Relaxed structures: Fm-3m TaN(100) on I4/mmm Sr2TiO4(001)

8 cells of TaN(100) on 5 of Sr2TiO4(001), with [010] along [2-10]; the film is strained by −1.1% and −1.1% in the plane and +0.8% along its normal. The learned potential PET-MAD placed the film on the substrate, for up to three pairs of terminations. DFT then relaxed up to 6 Å on each side of the interface, with the rest of the substrate held and the rest of the film rigid, and the same atoms of each slab alone.

The interface (48 N, 60 O, 30 Sr, 48 Ta and 15 Ti atoms), relaxed in r2SCAN+rVV10:
201
Lattice="3.8813 7.7626 0 -7.7626 3.8813 0 0 0 44.8" pbc="T T F"
O -3.888 3.88 7
O -0.007 3.88 7
O -3.888 7.762 7
O -0.007 7.762 7
O 3.874 7.762 7
Sr -1.936 1.946 7.166
Sr -5.817 5.828 7.166
Sr -1.936 5.828 7.166
Sr 1.946 5.828 7.166
Sr -1.936 9.709 7.166
Ti 0.002 0.004 8.939
Ti -3.879 3.885 8.939
Ti 0.002 3.885 8.939
Ti -3.879 7.767 8.939
Ti 0.002 7.767 8.939
O -3.884 1.941 8.951
O -0.003 1.942 8.951
O -5.825 3.882 8.953
O -1.944 3.882 8.953
O 1.937 3.883 8.953
O -3.884 5.823 8.951
O -0.003 5.823 8.951
O -1.944 7.764 8.953
O 1.937 7.764 8.953
O -3.884 9.704 8.951
Sr -1.939 1.944 10.798
Sr -5.82 5.825 10.798
Sr -1.939 5.825 10.798
Sr 1.942 5.825 10.798
Sr -1.939 9.706 10.798
O -3.886 3.882 10.953
O -0.005 3.882 10.953
O -3.886 7.764 10.953
O -0.005 7.763 10.953
O 3.876 7.763 10.953
O -1.941 1.941 13.265
O -5.822 5.822 13.265
O -1.941 5.822 13.265
O 1.941 5.822 13.265
O -1.941 9.703 13.265
Sr 0 0 13.424
Sr -3.881 3.881 13.424
Sr 0 3.881 13.424
Sr -3.881 7.763 13.424
Sr 0 7.763 13.424
O -3.881 1.941 15.255
Ti -1.941 1.941 15.255
O 0 1.941 15.255
O -5.822 3.881 15.255
O -1.941 3.881 15.255
O 1.941 3.881 15.255
Ti -5.822 5.822 15.255
O -3.881 5.822 15.255
Ti -1.941 5.822 15.255
O 0 5.822 15.255
Ti 1.941 5.822 15.255
O -1.941 7.763 15.255
O 1.941 7.763 15.255
O -3.881 9.703 15.255
Ti -1.941 9.703 15.255
Sr 0 0 17.086
Sr -3.881 3.881 17.086
Sr 0 3.881 17.086
Sr -3.881 7.763 17.086
Sr 0 7.763 17.086
O -1.941 1.941 17.245
O -5.822 5.822 17.245
O -1.941 5.822 17.245
O 1.941 5.822 17.245
O -1.941 9.703 17.245
O -0.001 0 19.547
O -3.882 3.883 19.515
O 0.004 7.762 19.515
O -0.02 3.94 19.577
O -3.861 7.703 19.576
Sr -1.796 1.962 19.712
Sr 1.982 5.746 19.737
Sr -1.94 5.822 19.724
Sr -5.864 5.899 19.737
Sr -2.085 9.683 19.711
Ti -3.9 3.865 21.327
Ti 0.02 7.78 21.328
Ti 0 0 21.594
O -3.881 1.942 21.591
O 0.02 1.961 21.562
O -5.798 3.852 21.557
O -2.009 3.901 21.584
O -3.915 5.743 21.65
O -1.871 7.744 21.581
O 1.917 7.793 21.562
O -3.902 9.682 21.558
Ti 0.015 3.905 21.681
O 1.941 3.881 21.657
O 0.035 5.902 21.651
Ti -3.896 7.739 21.68
Sr -1.998 2.031 23.399
Sr -1.939 5.826 23.442
Sr -1.885 9.616 23.396
O -0.184 3.951 23.498
Sr -5.875 5.635 23.46
Sr 1.996 6.004 23.46
O -3.695 7.696 23.498
O -3.879 11.638 23.461
O -4.172 3.629 24.116
O 0.28 8.025 24.116
N -2.342 2.371 26.011
N -1.557 9.289 26.005
Ta -4.298 3.47 26.093
N -6.287 4.44 26.089
N -3.34 5.437 26.132
N -0.564 6.224 26.129
N 2.39 7.225 26.098
Ta 0.396 8.19 26.094
N 0.521 3.347 26.16
N -4.424 8.318 26.157
Ta -2.504 7.385 26.548
Ta -0.463 1.409 26.564
Ta -1.4 4.279 26.551
Ta -3.428 10.256 26.56
Ta 1.411 5.293 26.652
Ta -5.313 6.371 26.651
Ta -2.53 2.422 28.338
Ta -1.38 9.241 28.339
Ta -6.25 4.345 28.44
Ta -3.453 5.288 28.43
Ta -0.455 6.372 28.429
Ta 2.338 7.316 28.441
Ta 0.48 3.408 28.516
Ta -4.389 8.253 28.515
N -0.513 1.477 28.699
N -1.485 4.381 28.688
N -2.423 7.28 28.686
N -3.398 10.184 28.697
N -4.382 3.388 28.798
N 1.449 5.359 28.777
N -5.357 6.301 28.776
N 0.475 8.275 28.795
N -2.439 2.44 30.655
N 0.482 3.404 30.72
N -6.329 4.376 30.682
N -3.394 5.346 30.678
N -0.504 6.32 30.678
N 2.429 7.287 30.682
N -4.38 8.258 30.72
N -1.461 9.225 30.651
Ta -0.514 1.468 31.014
Ta -4.372 3.402 31.01
Ta -1.468 4.374 31.014
Ta 1.44 5.366 31.032
Ta -5.332 6.298 31.031
Ta -2.424 7.294 31.014
Ta 0.478 8.265 31.011
Ta -3.379 10.197 31.015
Ta -2.475 2.427 32.974
Ta 0.436 3.397 32.974
Ta -6.356 4.368 32.974
Ta -3.445 5.338 32.974
Ta -0.534 6.308 32.974
Ta 2.377 7.279 32.974
Ta -4.415 8.249 32.974
Ta -1.505 9.219 32.974
N -0.54 1.456 33.212
N -4.421 3.396 33.212
N -1.51 4.367 33.212
N 1.401 5.337 33.212
N -5.391 6.307 33.212
N -2.48 7.278 33.212
N 0.431 8.248 33.212
N -3.451 10.189 33.212
N -2.436 2.441 35.21
N 0.475 3.411 35.21
N -6.317 4.382 35.21
N -3.406 5.352 35.21
N -0.495 6.322 35.21
N 2.416 7.293 35.21
N -4.376 8.263 35.21
N -1.465 9.233 35.21
Ta -0.494 1.468 35.471
Ta -4.375 3.409 35.471
Ta -1.464 4.379 35.471
Ta 1.446 5.35 35.471
Ta -5.346 6.32 35.471
Ta -2.435 7.29 35.471
Ta 0.476 8.261 35.471
Ta -3.405 10.201 35.471
Ta -2.453 2.42 37.402
Ta 0.458 3.39 37.402
Ta -6.335 4.361 37.402
Ta -3.424 5.331 37.402
Ta -0.513 6.302 37.402
Ta 2.398 7.272 37.402
Ta -4.394 8.242 37.402
Ta -1.483 9.212 37.402
N -0.512 1.451 37.773
N -4.394 3.392 37.773
N -1.483 4.362 37.773
N 1.428 5.333 37.773
N -5.364 6.303 37.773
N -2.453 7.273 37.773
N 0.458 8.244 37.773
N -3.423 10.184 37.773

The strained slab of Fm-3m TaN(100) alone (48 N and 48 Ta atoms), relaxed in r2SCAN+rVV10:
96
Lattice="3.8813 7.7626 0 -7.7626 3.8813 0 0 0 25.6" pbc="T T F"
N -2.402 2.442 7
N 0.49 3.422 6.999
N -6.284 4.382 7
N -3.392 5.362 6.999
N -0.462 6.323 7
N 2.43 7.303 6.999
N -4.343 8.264 7
N -1.451 9.244 6.999
Ta -0.457 1.469 7.414
Ta -4.338 3.41 7.414
Ta -1.454 4.393 7.41
Ta 1.484 5.351 7.414
Ta -5.335 6.334 7.41
Ta -2.397 7.291 7.414
Ta 0.486 8.275 7.41
Ta -3.395 10.215 7.41
Ta -2.48 2.476 9.317
Ta 0.554 3.387 9.317
Ta -6.361 4.417 9.317
Ta -3.327 5.328 9.317
Ta -0.539 6.358 9.317
Ta 2.495 7.268 9.317
Ta -4.42 8.298 9.317
Ta -1.386 9.209 9.317
N -0.535 1.507 9.556
N -4.416 3.447 9.556
N -1.389 4.357 9.552
N 1.406 5.388 9.556
N -5.27 6.298 9.552
N -2.475 7.328 9.556
N 0.552 8.238 9.552
N -3.329 10.179 9.552
N -2.452 2.469 11.543
N 0.552 3.396 11.539
N -6.333 4.41 11.543
N -3.329 5.337 11.539
N -0.512 6.351 11.543
N 2.493 7.277 11.539
N -4.393 8.291 11.543
N -1.388 9.218 11.539
Ta -0.517 1.507 11.841
Ta -4.398 3.447 11.841
Ta -1.378 4.359 11.846
Ta 1.424 5.388 11.841
Ta -5.26 6.3 11.846
Ta -2.458 7.329 11.841
Ta 0.562 8.241 11.846
Ta -3.319 10.181 11.846
Ta -2.462 2.441 13.797
Ta 0.449 3.412 13.797
Ta -6.343 4.382 13.797
Ta -3.432 5.352 13.797
Ta -0.521 6.322 13.797
Ta 2.389 7.293 13.797
Ta -4.403 8.263 13.797
Ta -1.492 9.233 13.797
N -0.527 1.47 14.036
N -4.408 3.41 14.036
N -1.497 4.381 14.036
N 1.414 5.351 14.036
N -5.379 6.321 14.036
N -2.467 7.292 14.036
N 0.443 8.262 14.036
N -3.438 10.203 14.036
N -2.423 2.455 16.033
N 0.488 3.425 16.033
N -6.304 4.396 16.033
N -3.393 5.366 16.033
N -0.482 6.336 16.033
N 2.429 7.307 16.033
N -4.364 8.277 16.033
N -1.453 9.247 16.033
Ta -0.481 1.482 16.294
Ta -4.363 3.423 16.294
Ta -1.452 4.393 16.294
Ta 1.459 5.364 16.294
Ta -5.333 6.334 16.294
Ta -2.422 7.304 16.294
Ta 0.489 8.275 16.294
Ta -3.392 10.215 16.294
Ta -2.441 2.434 18.226
Ta 0.47 3.405 18.226
Ta -6.322 4.375 18.226
Ta -3.411 5.345 18.226
Ta -0.5 6.316 18.226
Ta 2.411 7.286 18.226
Ta -4.381 8.256 18.226
Ta -1.47 9.226 18.226
N -0.499 1.465 18.597
N -4.381 3.406 18.597
N -1.47 4.376 18.597
N 1.441 5.347 18.597
N -5.351 6.317 18.597
N -2.44 7.287 18.597
N 0.471 8.258 18.597
N -3.41 10.198 18.597
